Relaxed structures: Fm-3m ScB12(111) on I4/mcm V5Si3(101)

4 cells of ScB12(111) on 2 of V5Si3(101), with [1-21] along [010]; the film is strained by +3.1% and −0.1% in the plane and −0.1% along its normal. The learned potential PET-MAD placed the film on the substrate, for up to three pairs of terminations. DFT then relaxed up to 6 Å on each side of the interface, with the rest of the substrate held and the rest of the film rigid, and the same atoms of each slab alone.

The interface (144 B, 12 Sc, 36 Si and 60 V atoms), relaxed in r2SCAN+rVV10:
252
Lattice="-6.2237 6.9644 0 -7.7932 -6.9644 0 0 0 38.4" pbc="T T F"
Si -11.258 0.454 7.27
Si -4.25 0.454 7.27
Si -10.499 -3.182 7.395
Si -9.714 3.783 7.395
V -7.453 -6.593 7.522
V -6.668 0.372 7.522
V -9.26 -0.981 7.567
V -2.252 -0.981 7.567
V -5.781 -4.259 7.81
V -4.996 2.705 7.81
Si -7.049 -2.11 7.856
Si -6.264 4.855 7.856
V -9.212 1.423 8.28
V -2.204 1.423 8.28
V -11.825 -1.503 8.76
V -4.817 -1.503 8.76
Si -7.818 -4.881 9.3
Si -7.033 2.083 9.3
V -9.019 -2.71 9.476
V -7.37 -0.326 9.543
V -8.235 4.254 9.476
V -6.585 6.638 9.543
Si -10.443 3.171 9.581
Si -3.435 3.171 9.581
V -11.821 1.065 9.731
V -4.813 1.065 9.731
Si -9.872 -0.467 9.991
Si -2.864 -0.467 9.991
V -6.503 -3.03 10.295
V -5.719 3.934 10.295
V -9.023 1.644 10.972
V -2.015 1.644 10.972
Si -12.698 -0.913 11.303
Si -5.69 -0.913 11.303
V -10.727 -2.385 11.576
V -3.719 -2.385 11.576
Si -5.043 -4.495 11.683
V -8.144 -1.033 11.678
Si -4.259 2.469 11.683
V -7.359 5.931 11.678
V -7.304 -5.591 11.795
V -6.519 1.374 11.795
Si -8.548 -3.457 12.015
Si -7.764 3.507 12.015
V -10.727 0.125 12.403
V -3.719 0.125 12.403
V -6.374 -2.881 13.027
V -5.59 4.083 13.027
Si -8.551 0.702 13.411
Si -1.542 0.702 13.411
V -2.789 2.854 13.65
V -9.803 2.848 13.661
V -8.932 -1.74 13.778
Si -12.05 1.714 13.767
Si -5.034 1.746 13.764
V -8.133 5.229 13.777
V -13.393 -0.368 13.891
V -6.369 -0.353 13.852
Si -11.389 -1.834 14.129
Si -4.373 -1.821 14.08
V -8.054 -4.424 14.478
V -7.279 2.555 14.488
V -10.584 0.265 15.183
V -3.569 0.264 15.162
Si -7.285 -2.352 15.541
V -5.239 -3.801 15.639
Si -6.512 4.609 15.557
V -4.493 3.163 15.715
Si -6.607 -5.9 15.931
V -9.724 -2.446 15.912
V -2.754 -2.44 15.869
V -1.061 -0.054 15.945
V -8.086 -0.021 15.882
Si -5.847 1.097 15.865
Si -9.291 2.166 16.142
Si -2.259 2.164 16.056
V -5.334 -1.207 16.456
V -12.362 -1.29 16.566
V -7.168 2.661 17.345
V -7.958 -4.383 17.357
Si -10.212 -0.755 17.55
Si -3.215 -0.769 17.53
Si -6.045 -3.102 17.802
Si -6.727 0.325 17.924
V -4.503 1.324 17.941
V -7.998 -1.645 18.049
Si -7.502 -6.684 18.066
V -3.639 -3.188 18.07
V -11.482 1.458 18.089
Si -5.134 3.721 18.061
V -10.38 -3.285 18.228
V -1.983 1.145 18.267
V -8.986 1.084 18.36
V -7.252 5.149 18.364
V -12.168 -1.234 19.088
V -5.263 -1.229 19.173
B -6.796 -4.679 19.634
B -5.189 -3.781 19.637
B -8.612 -4.344 19.663
B -2.831 -1.605 19.678
B -6.344 1.348 19.697
B -8.979 -2.646 19.823
B -7.656 0.023 19.791
B -3.458 2.126 19.805
B -1.605 -0.299 19.888
B -10.697 0.027 19.855
B -6.933 3.167 19.923
B -8.528 3.743 19.875
B -10.463 -1.845 20.04
B -12.464 0.641 19.953
B -9.816 2.558 20.017
B -3.957 3.862 20.013
B -5.757 4.497 20.07
B -6.119 6.236 20.144
B -4.653 0.91 20.185
B -7.618 -1.704 20.294
B -1.896 1.376 20.262
B -6.137 -2.632 20.441
B -9.25 0.847 20.365
B -3.929 -0.679 20.559
B -7.081 -5.739 21.387
B -4.541 -3.532 21.402
B -3.201 -2.269 21.393
B -9.352 -1.799 21.426
B -4.937 -1.776 21.449
B -8.218 -0.417 21.438
B -0.748 0.12 21.415
B -5.694 1.738 21.402
B -4.261 2.811 21.398
B -8.675 -5.046 21.463
B -9.96 -0.105 21.533
B -5.99 3.474 21.458
Sc -12.213 -1.424 22.207
Sc -8.296 2.252 22.245
Sc -7.227 -3.134 22.427
Sc -3.169 0.543 22.379
B -9.408 -4.395 22.849
B -9.807 -2.671 22.819
B -5.598 -0.961 22.838
B -7.275 -0.304 22.835
B -10.668 0.727 22.845
B -5.939 0.819 22.815
B -12.34 1.361 22.796
B -10.998 2.507 22.805
B -3.334 3.085 22.813
B -6.702 4.297 22.818
B -8.433 4.829 22.788
B -7.165 6.079 22.808
B -6.793 -4.817 24.274
B -8.425 -4.251 24.28
B -5.468 -3.631 24.274
B -8.826 -2.487 24.272
B -5.85 -1.954 24.279
B -10.528 -1.889 24.274
B -7.552 -1.358 24.271
B -2.896 -1.335 24.274
B -4.528 -0.769 24.28
B -10.911 -0.212 24.279
B -1.571 -0.148 24.274
B -12.612 0.383 24.271
B -7.956 0.406 24.274
B -9.588 0.972 24.28
B -4.929 0.995 24.272
B -1.954 1.529 24.279
B -6.632 1.593 24.274
B -3.655 2.124 24.271
B -9.989 2.736 24.272
B -7.014 3.27 24.279
B -8.715 3.866 24.271
B -4.06 3.889 24.274
B -5.692 4.454 24.28
B -6.093 6.218 24.272
B -5.773 -4.622 25.723
B -9.131 -3.463 25.723
B -10.833 -2.881 25.723
B -6.552 -1.16 25.721
B -1.877 -1.139 25.723
B -5.234 0.019 25.723
B -11.612 0.581 25.721
B -6.937 0.602 25.723
B -10.295 1.76 25.723
B -2.656 2.322 25.721
B -7.716 4.063 25.721
B -6.398 5.243 25.723
Sc -8.065 -5.982 26.408
Sc -4.168 -2.5 26.408
Sc -9.228 -0.759 26.408
Sc -5.332 2.723 26.408
B -6.467 -3.876 27.081
B -8.16 -3.268 27.085
B -11.527 -2.135 27.081
B -6.814 -2.117 27.077
B -11.874 -0.376 27.077
B -2.571 -0.393 27.081
B -4.263 0.214 27.085
B -7.631 1.348 27.081
B -2.917 1.365 27.077
B -9.323 1.955 27.085
B -7.978 3.106 27.077
B -5.427 5.437 27.085
B -6.767 -4.895 28.495
B -5.466 -3.68 28.549
B -8.894 -2.511 28.52
B -10.526 -1.938 28.549
B -5.828 -1.898 28.528
B -7.549 -1.357 28.509
B -2.871 -1.413 28.495
B -10.889 -0.157 28.528
B -1.57 -0.197 28.549
B -7.931 0.328 28.495
B -12.61 0.384 28.509
B -4.997 0.971 28.52
B -6.63 1.544 28.549
B -1.932 1.584 28.528
B -3.653 2.125 28.509
B -10.057 2.712 28.52
B -6.992 3.325 28.528
B -4.035 3.81 28.495
B -8.713 3.866 28.509
B -6.161 6.195 28.52
B -8.456 -4.247 28.552
B -4.559 -0.764 28.552
B -9.62 0.977 28.552
B -5.723 4.459 28.552
B -7.333 -4.098 29.971
B -6.17 -2.816 29.996
B -7.877 -2.428 29.968
B -11.23 -1.075 29.996
B -12.937 -0.687 29.968
B -3.436 -0.616 29.971
B -2.273 0.666 29.996
B -8.496 1.125 29.971
B -3.981 1.054 29.968
B -7.334 2.407 29.996
B -9.041 2.795 29.968
B -4.6 4.607 29.971
Sc -10.18 -3.664 30.447
Sc -6.283 -0.181 30.447
Sc -11.343 1.56 30.447
Sc -7.446 5.042 30.447
B -5.014 -2.625 31.149
B -10.074 -0.884 31.149
B -1.117 0.857 31.149
B -6.177 2.598 31.149
B -7.589 -5.203 31.178
B -3.693 -1.72 31.178
B -8.616 -1.561 31.183
B -8.753 0.021 31.178
B -13.676 0.18 31.183
B -4.719 1.922 31.183
B -4.856 3.503 31.178
B -9.779 3.663 31.183

The strained slab of Fm-3m ScB12(111) alone (144 B and 12 Sc atoms), relaxed in r2SCAN+rVV10:
156
Lattice="-6.2237 6.9644 0 -7.7932 -6.9644 0 0 0 25.6" pbc="T T F"
B -8.87 -4.136 7.163
B -9.168 -2.412 7.229
B -7.081 3.737 7.158
B -8.762 4.229 7.228
B -5.578 -3.853 7.276
B -10.542 -3.626 7.269
B -4.98 -0.792 7.262
B -10.844 0.223 7.266
B -7.731 0.481 7.27
B -5.961 0.587 7.293
B -12.097 1.356 7.297
B -7.379 5.462 7.266
B -7.258 -4.675 7.44
B -6.736 2.071 7.445
B -6.101 -2.291 7.62
B -10.659 -1.451 7.555
B -3.344 -1.154 7.576
B -2.056 -0.007 7.57
B -9.219 1.184 7.617
B -2.265 1.699 7.633
B -4.154 4.368 7.59
B -7.748 -1.556 7.659
B -9.763 2.903 7.657
B -5.825 4.776 7.651
B -3.849 2.649 8.484
B -6.594 6.469 8.503
B -7.078 -6.026 8.587
B -5.407 1.736 8.582
B -8.572 -5.035 8.69
B -6.251 3.323 8.691
B -4.755 -3.432 8.786
B -3.277 -2.51 8.798
B -4.858 -1.668 8.795
B -9.32 -1.648 8.799
B -8.242 -0.281 8.789
B -9.977 0.024 8.796
Sc -12.224 -1.239 9.617
Sc -3.348 0.427 9.617
Sc -7.129 -3.099 9.697
Sc -8.308 2.109 9.699
B -9.308 -4.441 10.131
B -9.748 -2.674 10.129
B -5.824 0.841 10.101
B -12.366 1.259 10.104
B -3.239 3.058 10.101
B -6.737 4.127 10.132
B -8.436 4.764 10.13
B -7.065 5.901 10.104
B -5.555 -0.931 10.168
B -7.216 -0.24 10.154
B -10.636 0.794 10.169
B -11.137 2.521 10.153
B -6.773 -4.843 11.587
B -8.405 -4.277 11.592
B -5.448 -3.656 11.586
B -8.806 -2.513 11.584
B -5.831 -1.979 11.592
B -10.509 -1.915 11.586
B -7.532 -1.383 11.583
B -2.877 -1.36 11.587
B -4.509 -0.795 11.592
B -10.891 -0.238 11.592
B -1.552 -0.174 11.586
B -12.592 0.358 11.583
B -7.937 0.381 11.587
B -9.569 0.947 11.592
B -4.91 0.969 11.584
B -1.934 1.503 11.592
B -6.612 1.567 11.586
B -3.636 2.099 11.583
B -9.97 2.71 11.584
B -6.995 3.244 11.592
B -8.696 3.84 11.583
B -4.04 3.863 11.587
B -5.672 4.429 11.592
B -6.073 6.193 11.584
B -5.754 -4.647 13.035
B -9.112 -3.489 13.036
B -10.814 -2.906 13.035
B -6.533 -1.186 13.033
B -1.857 -1.165 13.035
B -5.215 -0.006 13.036
B -11.593 0.555 13.033
B -6.917 0.576 13.035
B -10.275 1.735 13.036
B -2.636 2.296 13.033
B -7.696 4.038 13.033
B -6.378 5.217 13.036
Sc -8.045 -6.008 13.72
Sc -4.149 -2.526 13.72
Sc -9.209 -0.785 13.72
Sc -5.312 2.698 13.72
B -6.448 -3.901 14.393
B -8.14 -3.294 14.398
B -11.508 -2.16 14.393
B -6.795 -2.143 14.389
B -11.855 -0.402 14.389
B -2.551 -0.419 14.393
B -4.244 0.188 14.398
B -7.611 1.322 14.393
B -2.898 1.339 14.389
B -9.304 1.929 14.398
B -7.958 3.08 14.389
B -5.407 5.411 14.398
B -6.748 -4.921 15.808
B -8.874 -2.537 15.833
B -5.809 -1.924 15.84
B -7.53 -1.383 15.821
B -2.851 -1.439 15.808
B -10.869 -0.183 15.84
B -7.912 0.302 15.808
B -12.59 0.358 15.821
B -4.978 0.946 15.833
B -1.912 1.558 15.84
B -3.633 2.1 15.821
B -10.038 2.687 15.833
B -6.972 3.299 15.84
B -8.694 3.841 15.821
B -4.015 3.784 15.808
B -6.141 6.169 15.833
B -8.436 -4.272 15.864
B -5.447 -3.705 15.861
B -10.507 -1.964 15.861
B -4.54 -0.79 15.864
B -1.55 -0.223 15.861
B -9.6 0.951 15.864
B -6.61 1.518 15.861
B -5.703 4.433 15.864
B -7.313 -4.124 17.284
B -6.151 -2.842 17.308
B -7.858 -2.454 17.281
B -11.211 -1.1 17.308
B -12.918 -0.713 17.281
B -3.417 -0.642 17.284
B -2.254 0.641 17.308
B -3.961 1.028 17.281
B -8.477 1.099 17.284
B -7.314 2.382 17.308
B -9.021 2.77 17.281
B -4.58 4.582 17.284
Sc -10.16 -3.689 17.759
Sc -6.263 -0.207 17.759
Sc -11.324 1.534 17.759
Sc -7.427 5.016 17.759
B -7.57 -5.228 18.491
B -4.994 -2.651 18.461
B -3.673 -1.746 18.491
B -8.596 -1.586 18.496
B -10.055 -0.91 18.461
B -8.733 -0.005 18.491
B -13.656 0.155 18.496
B -1.098 0.831 18.461
B -4.699 1.896 18.496
B -6.158 2.572 18.461
B -4.837 3.477 18.491
B -9.76 3.637 18.496

The interface (144 B, 12 Sc, 36 Si and 60 V atoms), relaxed in r2SCAN+rVV10:
252
Lattice="-6.2237 6.9644 0 -7.7932 -6.9644 0 0 0 38.4" pbc="T T F"
V -8.282 -4.001 7.277
V -7.497 2.963 7.277
Si -10.568 -3.152 7.469
Si -3.56 -3.152 7.469
Si -11.204 0.444 7.473
Si -4.196 0.444 7.473
V -7.421 -6.434 7.654
V -9.227 -1.072 7.734
V -2.218 -1.072 7.734
V -6.636 0.53 7.654
Si -6.976 -2.038 7.911
Si -6.191 4.926 7.911
V -5.834 -4.268 8.011
V -5.049 2.697 8.011
V -9.174 1.509 8.43
V -2.166 1.509 8.43
V -11.8 -1.522 8.94
V -4.791 -1.522 8.94
Si -7.813 -4.914 9.554
V -9.02 -2.743 9.569
Si -7.028 2.05 9.554
V -8.235 4.221 9.569
V -7.376 -0.348 9.681
V -6.592 6.616 9.681
Si -10.44 3.165 9.75
Si -3.432 3.165 9.75
V -11.817 1.045 9.933
V -4.808 1.045 9.933
Si -9.859 -0.47 10.139
Si -2.85 -0.47 10.139
V -6.49 -3.02 10.441
V -5.706 3.944 10.441
V -9.028 1.638 11.15
V -2.019 1.638 11.15
Si -12.705 -0.916 11.467
Si -5.696 -0.916 11.467
V -10.728 -2.381 11.743
V -3.72 -2.381 11.743
Si -5.046 -4.487 11.849
V -8.146 -1.03 11.837
Si -4.261 2.477 11.849
V -7.361 5.934 11.837
V -7.307 -5.597 11.976
V -6.522 1.367 11.976
Si -8.551 -3.459 12.183
Si -7.766 3.506 12.183
V -10.727 0.125 12.567
V -3.719 0.125 12.567
V -6.374 -2.881 13.191
V -5.59 4.083 13.191
Si -8.566 0.687 13.605
Si -1.544 0.693 13.597
V -2.8 2.835 13.819
V -9.809 2.855 13.835
V -8.907 -1.762 13.948
Si -12.045 1.718 13.935
Si -5.068 1.742 13.93
V -8.168 5.225 13.932
V -6.396 -0.381 14.046
V -13.38 -0.379 14.051
Si -11.36 -1.83 14.256
Si -4.415 -1.831 14.279
V -8.061 -4.406 14.654
V -7.298 2.547 14.662
V -3.611 0.259 15.238
V -10.546 0.269 15.36
Si -7.26 -2.315 15.743
Si -6.521 4.609 15.69
V -5.291 -3.785 15.827
V -4.488 3.158 15.87
V -9.743 -2.493 16.048
V -2.757 -2.409 16.027
Si -5.878 1.037 16.044
V -8.142 -0.027 16.144
V -1.037 -0.049 16.095
Si -12.818 1.046 16.055
Si -2.315 2.078 16.25
Si -9.327 2.23 16.304
V -12.339 -1.298 16.609
V -5.33 -1.198 16.97
V -8.004 -4.45 17.429
V -7.145 2.695 17.41
Si -3.053 -0.615 17.503
Si -10.282 -0.849 17.781
Si -6.109 -3.237 18.043
V -4.492 1.319 18.059
V -11.428 1.443 18.1
V -10.416 -3.372 18.237
Si -13.527 0.217 18.212
Si -6.776 0.326 18.2
Si -5.074 3.828 18.221
V -3.662 -2.96 18.272
V -8.03 -1.768 18.333
V -7.136 5.203 18.329
V -9.046 1.116 18.425
V -1.846 1.114 18.556
B -4.374 -0.744 19.328
B -5.671 -1.914 19.561
B -6.641 -4.808 19.736
B -8.376 -4.277 19.75
B -2.71 -1.327 19.683
B -6.332 1.687 19.66
B -5.157 -3.704 19.835
B -10.184 -1.757 19.788
B -10.639 -0.015 19.799
B -6.715 3.412 19.777
B -3.492 2.175 19.886
B -7.794 0.323 20.05
B -12.347 0.486 20.003
B -9.675 2.755 19.998
B -8.382 3.991 20.005
B -4.77 0.931 20.074
B -3.762 4.058 20.101
B -5.502 4.621 20.111
B -5.938 6.306 20.088
B -8.619 -2.575 20.319
B -7.275 -1.448 20.333
B -1.527 -0.168 20.335
B -9.393 1.042 20.357
B -1.892 1.643 20.467
B -5.588 -0.908 21.237
B -9.119 -4.022 21.413
B -9.981 -2.486 21.424
B -2.111 -1.744 21.366
B -5.925 0.913 21.354
B -12.243 1.565 21.415
B -10.835 2.659 21.408
B -3.205 3.025 21.429
B -6.708 4.315 21.418
B -7.208 -0.256 21.541
B -10.641 0.841 21.474
B -6.881 6.133 21.576
Sc -12.203 -1.135 22.192
Sc -7.023 -2.961 22.317
Sc -3.213 0.526 22.305
Sc -8.291 2.302 22.252
B -4.842 -1.58 22.718
B -6.955 -5.581 22.8
B -8.606 -4.955 22.805
B -4.36 -3.324 22.782
B -3.11 -2.036 22.762
B -9.594 -1.573 22.809
B -9.929 0.155 22.84
B -5.633 1.852 22.777
B -4.253 2.968 22.797
B -5.997 3.598 22.8
B -8.215 -0.435 22.86
B -0.471 0.203 22.864
B -6.71 -4.64 24.255
B -8.418 -4.045 24.263
B -5.445 -3.501 24.254
B -8.798 -2.359 24.257
B -10.505 -1.76 24.254
B -5.847 -1.743 24.262
B -7.47 -1.176 24.256
B -2.814 -1.158 24.255
B -4.521 -0.562 24.263
B -10.907 -0.002 24.262
B -1.549 -0.019 24.254
B -12.53 0.565 24.256
B -7.874 0.583 24.255
B -4.901 1.123 24.257
B -9.582 1.179 24.263
B -6.609 1.723 24.254
B -1.95 1.739 24.262
B -3.574 2.307 24.256
B -9.961 2.864 24.257
B -7.01 3.48 24.262
B -8.634 4.048 24.256
B -3.977 4.065 24.255
B -5.685 4.661 24.263
B -6.065 6.346 24.257
B -7.714 -4.834 25.706
B -5.137 -2.53 25.704
B -8.489 -1.368 25.706
B -3.817 -1.352 25.706
B -10.197 -0.789 25.704
B -13.55 0.373 25.706
B -8.877 0.389 25.706
B -1.24 0.953 25.704
B -4.593 2.114 25.706
B -6.3 2.694 25.704
B -9.653 3.855 25.706
B -4.981 3.871 25.706
Sc -10.098 -3.493 26.39
Sc -6.202 -0.01 26.39
Sc -11.262 1.731 26.39
Sc -7.365 5.213 26.39
B -7.412 -3.891 27.068
B -6.118 -2.683 27.059
B -7.826 -2.141 27.063
B -11.178 -0.941 27.059
B -12.886 -0.4 27.063
B -3.515 -0.409 27.068
B -2.221 0.8 27.059
B -8.575 1.332 27.068
B -3.929 1.341 27.063
B -7.281 2.541 27.059
B -8.989 3.082 27.063
B -4.679 4.815 27.068
B -6.742 -4.705 28.503
B -8.417 -4.076 28.534
B -5.444 -3.498 28.491
B -8.873 -2.325 28.478
B -10.504 -1.757 28.491
B -5.789 -1.728 28.511
B -7.519 -1.168 28.531
B -2.845 -1.223 28.503
B -4.521 -0.594 28.534
B -10.85 0.013 28.511
B -1.548 -0.016 28.491
B -7.905 0.518 28.503
B -12.579 0.573 28.531
B -9.581 1.147 28.534
B -4.976 1.157 28.478
B -6.608 1.725 28.491
B -1.893 1.755 28.511
B -3.622 2.314 28.531
B -10.036 2.898 28.478
B -6.953 3.496 28.511
B -4.008 4 28.503
B -8.682 4.055 28.531
B -5.684 4.63 28.534
B -6.14 6.38 28.478
B -6.545 -3.704 29.951
B -8.144 -2.976 29.954
B -11.605 -1.963 29.951
B -6.739 -1.965 29.979
B -11.8 -0.223 29.979
B -2.649 -0.222 29.951
B -4.247 0.506 29.954
B -7.709 1.519 29.951
B -2.843 1.518 29.979
B -9.307 2.247 29.954
B -7.903 3.259 29.979
B -5.411 5.729 29.954
Sc -8.031 -5.854 30.43
Sc -4.134 -2.372 30.43
Sc -9.194 -0.631 30.43
Sc -5.298 2.852 30.43
B -6.421 -0.837 31.131
B -11.481 0.904 31.131
B -2.524 2.645 31.131
B -7.584 4.386 31.131
B -5.766 -4.535 31.166
B -9.27 -3.107 31.161
B -10.826 -2.794 31.166
B -1.869 -1.053 31.166
B -5.373 0.375 31.161
B -6.93 0.688 31.166
B -10.434 2.116 31.161
B -6.537 5.598 31.161

The interface (144 B, 12 Sc, 36 Si and 60 V atoms), relaxed in r2SCAN+rVV10:
252
Lattice="-6.2237 6.9644 0 -7.7932 -6.9644 0 0 0 38.4" pbc="T T F"
V -12.106 -1.633 7.029
V -5.097 -1.633 7.029
V -8.19 -4.049 7.571
V -7.405 2.916 7.571
Si -11.193 0.532 7.678
Si -4.185 0.532 7.678
Si -10.498 -3.228 7.801
Si -9.714 3.736 7.801
V -7.388 -6.491 8.028
V -6.604 0.473 8.028
V -9.318 -1.037 8.102
V -2.31 -1.037 8.102
V -5.819 -4.168 8.335
V -5.034 2.797 8.335
Si -7.077 -2.013 8.399
Si -6.292 4.952 8.399
V -9.167 1.495 8.822
V -2.159 1.495 8.822
V -11.813 -1.503 9.322
V -4.804 -1.503 9.322
Si -7.796 -4.89 9.88
Si -7.011 2.075 9.88
V -9.041 -2.736 9.993
V -8.257 4.229 9.993
V -7.396 -0.313 10.112
V -0.387 -0.313 10.112
Si -10.458 3.169 10.12
Si -3.45 3.169 10.12
V -11.812 1.055 10.272
V -4.803 1.055 10.272
Si -9.867 -0.459 10.54
Si -2.859 -0.459 10.54
V -6.517 -3.021 10.861
V -5.733 3.944 10.861
V -9.02 1.651 11.521
V -2.011 1.651 11.521
Si -12.706 -0.915 11.857
Si -5.698 -0.915 11.857
V -10.73 -2.393 12.13
V -3.721 -2.393 12.13
Si -5.047 -4.51 12.22
V -8.158 -1.028 12.22
V -1.15 -1.028 12.22
Si -4.262 2.455 12.22
V -7.301 -5.592 12.326
V -6.516 1.372 12.326
Si -8.551 -3.459 12.572
Si -7.766 3.506 12.572
V -10.727 0.125 12.956
V -3.719 0.125 12.956
V -6.374 -2.881 13.58
V -5.59 4.083 13.58
Si -8.562 0.695 13.97
Si -1.541 0.698 13.971
V -9.817 2.848 14.241
V -2.801 2.827 14.202
V -8.908 -1.758 14.343
V -1.952 -1.733 14.32
Si -12.063 1.728 14.31
Si -5.077 1.742 14.306
V -13.379 -0.375 14.447
V -6.399 -0.381 14.418
Si -11.357 -1.829 14.631
Si -4.41 -1.828 14.668
V -8.078 -4.407 15.052
V -7.319 2.55 15.051
V -3.618 0.267 15.635
V -10.546 0.299 15.701
Si -7.247 -2.322 16.12
Si -6.511 4.62 16.06
V -5.239 -3.804 16.198
V -4.481 3.153 16.248
V -9.762 -2.493 16.442
V -2.772 -2.399 16.441
Si -5.906 1.037 16.414
V -8.183 -0.052 16.505
V -1.015 -0.046 16.473
Si -12.796 1.072 16.454
Si -2.322 2.047 16.642
Si -9.317 2.175 16.854
V -12.293 -1.264 16.961
V -5.313 -1.159 17.362
V -8.07 -4.461 17.812
V -7.095 2.724 17.754
Si -2.967 -0.469 17.934
Si -10.172 -0.697 18.123
Si -6.155 -3.233 18.33
V -4.53 1.373 18.394
Si -13.602 0.27 18.547
Si -6.946 0.389 18.522
V -11.34 1.493 18.528
Si -5.064 3.89 18.541
V -10.397 -3.424 18.61
V -3.762 -2.81 18.596
V -7.149 5.203 18.613
V -8.055 -1.827 18.664
B -4.396 -0.66 19.569
B -5.738 -1.829 19.797
B -2.74 -1.327 19.949
B -6.382 1.723 19.945
B -6.691 -4.747 19.994
B -8.378 -4.103 20.013
B -5.222 -3.615 20.114
B -10.236 -1.733 20.067
B -10.741 -0.029 20.096
B -1.851 1.689 20.056
B -6.798 3.439 20.06
B -9.488 1.104 20.238
B -1.515 -0.061 20.263
B -7.923 0.421 20.302
B -12.421 0.52 20.326
B -3.551 2.276 20.267
B -9.824 2.77 20.305
B -8.489 3.99 20.278
B -3.862 4.123 20.345
B -4.814 1.002 20.394
B -5.583 4.667 20.377
B -6.018 6.339 20.354
B -8.691 -2.458 20.62
B -7.337 -1.314 20.609
B -5.696 -0.83 21.526
B -9.331 -4.124 21.58
B -2.217 -1.749 21.638
B -10.696 0.937 21.647
B -5.981 0.99 21.646
B -6.142 -5.346 21.694
B -4.799 -4.218 21.703
B -10.005 -2.442 21.723
B -3.374 3.219 21.747
B -6.802 4.398 21.671
B -0.847 -0.711 21.768
B -7.295 -0.135 21.798
Sc -12.314 -1.109 22.423
Sc -8.414 2.345 22.45
Sc -7.129 -2.939 22.541
Sc -3.24 0.639 22.478
B -8.783 -4.929 23.025
B -4.508 -3.249 23.045
B -3.228 -1.99 23.017
B -4.948 -1.501 22.978
B -5.732 1.946 23.043
B -7.102 -5.528 23.059
B -9.672 -1.49 23.073
B -8.323 -0.325 23.1
B -10.025 0.253 23.053
B -0.622 0.263 23.085
B -4.393 3.101 23.077
B -6.125 3.686 23.059
B -6.827 -4.566 24.5
B -8.535 -3.97 24.507
B -5.562 -3.426 24.498
B -8.915 -2.284 24.502
B -10.622 -1.685 24.498
B -5.964 -1.669 24.507
B -7.587 -1.101 24.501
B -2.931 -1.083 24.5
B -4.638 -0.487 24.507
B -11.024 0.072 24.507
B -1.666 0.056 24.498
B -12.648 0.64 24.501
B -7.991 0.658 24.5
B -5.018 1.198 24.502
B -9.699 1.254 24.507
B -6.726 1.797 24.498
B -2.067 1.814 24.507
B -3.691 2.381 24.501
B -10.078 2.939 24.502
B -7.127 3.555 24.507
B -8.751 4.123 24.501
B -4.094 4.14 24.5
B -5.802 4.736 24.507
B -6.182 6.421 24.502
B -5.254 -2.455 25.948
B -10.314 -0.714 25.948
B -1.357 1.027 25.948
B -6.417 2.768 25.948
B -7.443 -6.516 25.95
B -7.831 -4.76 25.951
B -3.546 -3.034 25.95
B -8.606 -1.293 25.95
B -3.934 -1.277 25.951
B -8.994 0.464 25.951
B -4.71 2.189 25.95
B -5.098 3.946 25.951
Sc -10.215 -3.418 26.635
Sc -6.318 0.064 26.635
Sc -11.379 1.806 26.635
Sc -7.482 5.288 26.635
B -7.529 -3.816 27.313
B -6.234 -2.608 27.304
B -7.943 -2.066 27.308
B -11.295 -0.867 27.304
B -13.003 -0.325 27.308
B -3.632 -0.334 27.313
B -2.338 0.874 27.304
B -8.692 1.407 27.313
B -4.046 1.416 27.308
B -7.398 2.616 27.304
B -9.106 3.157 27.308
B -4.796 4.889 27.313
B -6.858 -4.63 28.748
B -5.561 -3.424 28.736
B -8.99 -2.25 28.723
B -10.621 -1.683 28.736
B -2.962 -1.148 28.748
B -1.665 0.059 28.736
B -8.022 0.593 28.748
B -5.093 1.232 28.723
B -6.725 1.8 28.736
B -10.153 2.973 28.723
B -4.125 4.075 28.748
B -6.257 6.455 28.723
B -8.534 -4.001 28.779
B -5.906 -1.653 28.755
B -7.636 -1.094 28.776
B -4.638 -0.519 28.779
B -10.966 0.088 28.755
B -12.696 0.647 28.776
B -9.698 1.222 28.779
B -2.01 1.829 28.755
B -3.739 2.389 28.776
B -7.07 3.571 28.755
B -8.799 4.13 28.776
B -5.801 4.705 28.779
B -6.662 -3.629 30.196
B -8.261 -2.901 30.198
B -11.722 -1.888 30.196
B -6.856 -1.89 30.223
B -11.917 -0.149 30.223
B -2.766 -0.147 30.196
B -4.364 0.581 30.198
B -7.826 1.594 30.196
B -2.96 1.593 30.223
B -9.424 2.322 30.198
B -8.02 3.334 30.223
B -5.528 5.804 30.198
Sc -8.148 -5.779 30.674
Sc -4.251 -2.297 30.674
Sc -9.311 -0.556 30.674
Sc -5.415 2.926 30.674
B -5.883 -4.46 31.411
B -9.387 -3.033 31.406
B -10.943 -2.719 31.411
B -1.986 -0.978 31.411
B -6.538 -0.762 31.376
B -5.49 0.45 31.406
B -7.046 0.763 31.411
B -11.598 0.979 31.376
B -10.551 2.191 31.406
B -2.641 2.72 31.376
B -7.701 4.461 31.376
B -6.654 5.673 31.406
